Relaxed structures from a DFT study of octafluorocyclobutane adsorbed on Si(100)-(2×1), with one H on each dimer atom

They can include metastable forms and reference structures, such as a clean host or a free molecule. Learned potentials proposed many of the starting structures, and made any amorphous part.

A slab (C4F8H24Si56), relaxed in r2SCAN+rVV10 with the first 32 atoms held:
92
Lattice="10.8715 0 0 0 10.8715 0 0 0 31" pbc="T T F"
H 0.806 0.806 5.006
H 6.239 0.804 5
H 1.912 1.912 5.006
H 7.35 1.914 5
H 3.524 3.524 5.006
H 8.957 3.522 5
H 4.63 4.63 5.006
H 10.068 4.632 5
H 0.804 6.239 5
H 6.242 6.242 5.006
H 7.348 7.348 5.006
H 1.914 7.35 5
H 3.522 8.957 5
H 8.959 8.959 5.006
H 4.632 10.068 5
H 10.066 10.066 5.006
Si 0 0 5.928
Si 5.436 0 5.928
Si 2.718 2.718 5.928
Si 8.154 2.718 5.928
Si 0 5.436 5.928
Si 5.436 5.436 5.928
Si 2.718 8.154 5.928
Si 8.154 8.154 5.928
Si 4.077 1.359 7.287
Si 9.513 1.359 7.287
Si 1.359 4.077 7.287
Si 6.795 4.077 7.287
Si 4.077 6.795 7.287
Si 9.513 6.795 7.287
Si 1.359 9.513 7.287
Si 6.795 9.513 7.287
Si 8.131 0.025 8.642
Si 5.46 2.696 8.642
Si 10.849 2.741 8.646
Si 8.177 5.413 8.646
Si 2.694 5.458 8.642
Si 0.023 8.13 8.642
Si 5.414 8.176 8.645
Si 2.741 10.849 8.645
Si 1.359 1.359 9.921
Si 4.077 4.077 9.915
Si 6.795 6.795 9.921
Si 9.513 9.513 9.915
Si 6.8 1.364 10.082
Si 9.513 4.077 10.088
Si 1.354 6.789 10.082
Si 4.077 9.512 10.084
Si 2.721 2.72 11.234
Si 5.434 5.434 11.233
Si 8.156 8.156 11.233
Si 10.87 10.869 11.233
Si 5.442 0.005 11.476
Si 8.156 2.72 11.493
Si 10.87 5.433 11.494
Si 2.713 8.148 11.476
Si 9.591 1.278 12.732
Si 4.012 1.437 12.718
Si 1.44 3.998 12.734
Si 6.716 4.156 12.732
Si 4.144 6.716 12.719
Si 9.434 6.874 12.732
Si 6.873 9.446 12.719
Si 1.281 9.578 12.718
Si 2.233 0.485 13.926
Si 0.536 2.181 13.929
Si 7.621 5.97 13.929
Si 5.924 7.666 13.926
Si 4.93 3.224 13.952
Si 3.227 4.929 13.952
Si 10.365 8.66 13.952
Si 8.661 10.363 13.952
H 2.603 0.115 15.324
H 0.214 2.5 15.345
H 5.308 2.842 15.345
H 2.85 5.31 15.346
H 7.95 5.64 15.339
H 5.553 8.037 15.324
H 10.748 8.283 15.345
H 8.28 10.742 15.346
F 10.484 5.052 15.9
F 8.568 3.15 15.972
C 9.204 3.35 17.131
C 10.327 4.459 17.088
F 9.623 2.185 17.63
F 0.636 4.045 17.553
F 9.102 6.499 17.646
F 7.204 4.629 17.709
C 9.511 5.321 18.123
C 8.39 4.217 18.163
F 10.138 5.491 19.29
F 8.248 3.637 19.357

A slab (C4F8H24Si56), relaxed in r2SCAN+rVV10 with the first 32 atoms held:
92
Lattice="10.8715 0 0 0 10.8715 0 0 0 31" pbc="T T F"
H 0.806 0.806 5.006
H 6.239 0.804 5
H 1.912 1.912 5.006
H 7.35 1.914 5
H 3.524 3.524 5.006
H 8.957 3.522 5
H 4.63 4.63 5.006
H 10.068 4.632 5
H 0.804 6.239 5
H 6.242 6.242 5.006
H 7.348 7.348 5.006
H 1.914 7.35 5
H 3.522 8.957 5
H 8.959 8.959 5.006
H 4.632 10.068 5
H 10.066 10.066 5.006
Si 0 0 5.928
Si 5.436 0 5.928
Si 2.718 2.718 5.928
Si 8.154 2.718 5.928
Si 0 5.436 5.928
Si 5.436 5.436 5.928
Si 2.718 8.154 5.928
Si 8.154 8.154 5.928
Si 4.077 1.359 7.287
Si 9.513 1.359 7.287
Si 1.359 4.077 7.287
Si 6.795 4.077 7.287
Si 4.077 6.795 7.287
Si 9.513 6.795 7.287
Si 1.359 9.513 7.287
Si 6.795 9.513 7.287
Si 8.13 0.023 8.644
Si 5.458 2.696 8.644
Si 10.849 2.742 8.643
Si 8.179 5.413 8.642
Si 2.694 5.46 8.645
Si 0.023 8.13 8.645
Si 5.412 8.177 8.642
Si 2.741 10.848 8.643
Si 1.36 1.36 9.916
Si 4.075 4.077 9.919
Si 6.796 6.795 9.914
Si 9.512 9.513 9.919
Si 6.794 1.36 10.083
Si 9.518 4.082 10.083
Si 1.358 6.795 10.088
Si 4.073 9.509 10.082
Si 0.001 0.002 11.232
Si 2.715 2.719 11.236
Si 5.437 5.439 11.229
Si 8.151 8.153 11.234
Si 8.158 2.724 11.476
Si 0.002 5.439 11.495
Si 2.715 8.153 11.491
Si 5.43 10.869 11.478
Si 9.591 1.293 12.717
Si 3.998 1.429 12.721
Si 1.438 4.001 12.737
Si 6.726 4.157 12.715
Si 4.156 6.717 12.726
Si 9.431 6.875 12.734
Si 6.861 9.436 12.719
Si 1.28 9.594 12.731
Si 4.947 3.211 13.928
Si 3.252 4.91 13.934
Si 7.642 5.943 13.949
Si 5.94 7.648 13.948
Si 10.337 8.69 13.93
Si 8.64 10.387 13.927
Si 2.21 0.51 13.951
Si 0.505 2.212 13.95
H 2.589 0.129 15.345
H 0.116 2.582 15.343
H 5.322 2.84 15.325
H 2.934 5.259 15.342
H 8.012 5.557 15.342
H 5.559 8.026 15.342
H 10.672 8.367 15.344
H 8.27 10.76 15.325
F 0.288 5.732 15.708
F 2.175 7.581 16.263
C 0.301 6.165 16.974
C 1.379 7.272 17.293
F 1.563 4.118 17.387
F 9.939 6.505 17.355
F 0.873 8.384 17.829
C 1.014 5.184 17.979
F 3.32 5.997 18.063
C 2.053 6.309 18.341
F 0.246 4.797 18.999
F 1.949 6.741 19.601

A slab (C4F8H24Si56), relaxed in r2SCAN+rVV10 with the first 32 atoms held:
92
Lattice="10.8715 0 0 0 10.8715 0 0 0 31" pbc="T T F"
H 0.806 0.806 5.006
H 6.239 0.804 5
H 1.912 1.912 5.006
H 7.35 1.914 5
H 3.524 3.524 5.006
H 8.957 3.522 5
H 4.63 4.63 5.006
H 10.068 4.632 5
H 0.804 6.239 5
H 6.242 6.242 5.006
H 7.348 7.348 5.006
H 1.914 7.35 5
H 3.522 8.957 5
H 8.959 8.959 5.006
H 4.632 10.068 5
H 10.066 10.066 5.006
Si 0 0 5.928
Si 5.436 0 5.928
Si 2.718 2.718 5.928
Si 8.154 2.718 5.928
Si 0 5.436 5.928
Si 5.436 5.436 5.928
Si 2.718 8.154 5.928
Si 8.154 8.154 5.928
Si 4.077 1.359 7.287
Si 9.513 1.359 7.287
Si 1.359 4.077 7.287
Si 6.795 4.077 7.287
Si 4.077 6.795 7.287
Si 9.513 6.795 7.287
Si 1.359 9.513 7.287
Si 6.795 9.513 7.287
Si 8.13 0.023 8.643
Si 5.459 2.693 8.643
Si 10.85 2.741 8.644
Si 8.177 5.415 8.644
Si 2.695 5.459 8.643
Si 0.023 8.131 8.643
Si 5.413 8.178 8.645
Si 2.743 10.848 8.644
Si 1.362 1.36 9.917
Si 4.077 4.075 9.915
Si 6.796 6.798 9.919
Si 9.511 9.512 9.918
Si 6.79 1.354 10.084
Si 9.514 4.079 10.082
Si 1.362 6.799 10.083
Si 4.078 9.514 10.088
Si 2.721 2.718 11.236
Si 5.436 5.434 11.227
Si 8.152 8.158 11.239
Si 0.002 10.87 11.228
Si 8.151 2.716 11.474
Si 0.004 5.441 11.48
Si 2.719 8.156 11.489
Si 5.434 10.869 11.496
Si 9.586 1.283 12.71
Si 3.999 1.437 12.737
Si 1.437 4.008 12.721
Si 6.719 4.148 12.714
Si 4.155 6.713 12.722
Si 9.443 6.875 12.723
Si 6.871 9.436 12.743
Si 1.28 9.593 12.73
Si 2.188 0.527 13.941
Si 0.49 2.226 13.931
Si 4.934 3.229 13.946
Si 3.228 4.928 13.946
Si 7.661 5.926 13.932
Si 5.959 7.619 13.936
Si 10.363 8.665 13.949
Si 8.666 10.375 13.945
H 0.11 2.598 15.326
H 5.33 2.861 15.336
H 2.85 5.31 15.339
H 8.031 5.549 15.328
H 5.59 7.928 15.346
H 10.742 8.287 15.343
H 8.307 10.786 15.333
H 2.518 0.178 15.351
F 5.263 10.63 15.794
F 3.821 9.257 16.727
C 4.815 10.112 16.95
F 7.146 9.331 17.234
F 4.37 1.597 17.54
C 5.993 9.588 17.848
C 4.537 0.364 18.012
F 6.867 0.92 18.273
F 5.615 8.533 18.584
C 5.927 0.051 18.671
F 3.521 0.036 18.821
F 5.941 10.802 19.996

A slab (C4F8H24Si56), relaxed in r2SCAN+rVV10 with the first 32 atoms held:
92
Lattice="10.8715 0 0 0 10.8715 0 0 0 31" pbc="T T F"
H 0.806 0.806 5.006
H 6.239 0.804 5
H 1.912 1.912 5.006
H 7.35 1.914 5
H 3.524 3.524 5.006
H 8.957 3.522 5
H 4.63 4.63 5.006
H 10.068 4.632 5
H 0.804 6.239 5
H 6.242 6.242 5.006
H 7.348 7.348 5.006
H 1.914 7.35 5
H 3.522 8.957 5
H 8.959 8.959 5.006
H 4.632 10.068 5
H 10.066 10.066 5.006
Si 0 0 5.928
Si 5.436 0 5.928
Si 2.718 2.718 5.928
Si 8.154 2.718 5.928
Si 0 5.436 5.928
Si 5.436 5.436 5.928
Si 2.718 8.154 5.928
Si 8.154 8.154 5.928
Si 4.077 1.359 7.287
Si 9.513 1.359 7.287
Si 1.359 4.077 7.287
Si 6.795 4.077 7.287
Si 4.077 6.795 7.287
Si 9.513 6.795 7.287
Si 1.359 9.513 7.287
Si 6.795 9.513 7.287
Si 8.131 0.024 8.644
Si 5.459 2.697 8.643
Si 10.848 2.741 8.644
Si 8.175 5.413 8.644
Si 2.695 5.46 8.644
Si 0.025 8.131 8.643
Si 5.413 8.177 8.645
Si 2.742 10.846 8.642
Si 1.359 1.355 9.913
Si 4.079 4.081 9.918
Si 6.793 6.795 9.921
Si 9.515 9.513 9.916
Si 6.795 1.361 10.083
Si 9.511 4.078 10.083
Si 1.361 6.798 10.086
Si 4.076 9.51 10.086
Si 0.001 0 11.235
Si 2.719 2.714 11.222
Si 5.432 5.441 11.242
Si 8.159 8.153 11.23
Si 5.436 0 11.481
Si 8.152 2.721 11.486
Si 10.87 5.438 11.481
Si 2.718 8.154 11.494
Si 9.588 1.285 12.724
Si 4 1.436 12.719
Si 1.435 3.996 12.706
Si 6.718 4.156 12.73
Si 4.15 6.72 12.745
Si 9.438 6.873 12.729
Si 6.875 9.437 12.716
Si 1.283 9.593 12.732
Si 2.208 0.518 13.941
Si 0.506 2.219 13.937
Si 4.928 3.222 13.942
Si 3.216 4.913 13.935
Si 7.649 5.945 13.949
Si 5.953 7.654 13.944
Si 10.362 8.666 13.948
Si 8.658 10.367 13.942
H 2.588 0.161 15.337
H 0.133 2.605 15.33
H 5.299 2.844 15.338
H 2.799 5.243 15.325
H 8.026 5.571 15.345
H 5.614 8.068 15.337
H 10.729 8.294 15.347
H 8.275 10.743 15.335
F 2.82 8.015 15.767
F 4.447 6.268 17.069
C 2.897 8.138 17.093
F 1.185 6.436 17.203
F 2.982 9.43 17.434
C 3.997 7.282 17.822
C 1.791 7.393 17.921
F 5.02 7.966 18.328
F 0.885 8.168 18.512
C 2.91 6.804 18.852
F 2.855 5.492 19.071
F 2.996 7.466 20.013

The free adsorbate (C4F8), relaxed in r2SCAN+rVV10:
12
C4F8
F 0.779 1.156 1.664
C 0.154 0.984 0.497
F -0.259 2.159 0.017
C -0.968 -0.119 0.535
F -1.119 -0.696 1.729
F -2.149 0.297 0.072
C -0.151 -0.986 -0.494
F -0.774 -1.172 -1.66
F 0.267 -2.154 -0.002
C 0.966 0.121 -0.538
F 2.153 -0.29 -0.086
F 1.103 0.701 -1.733
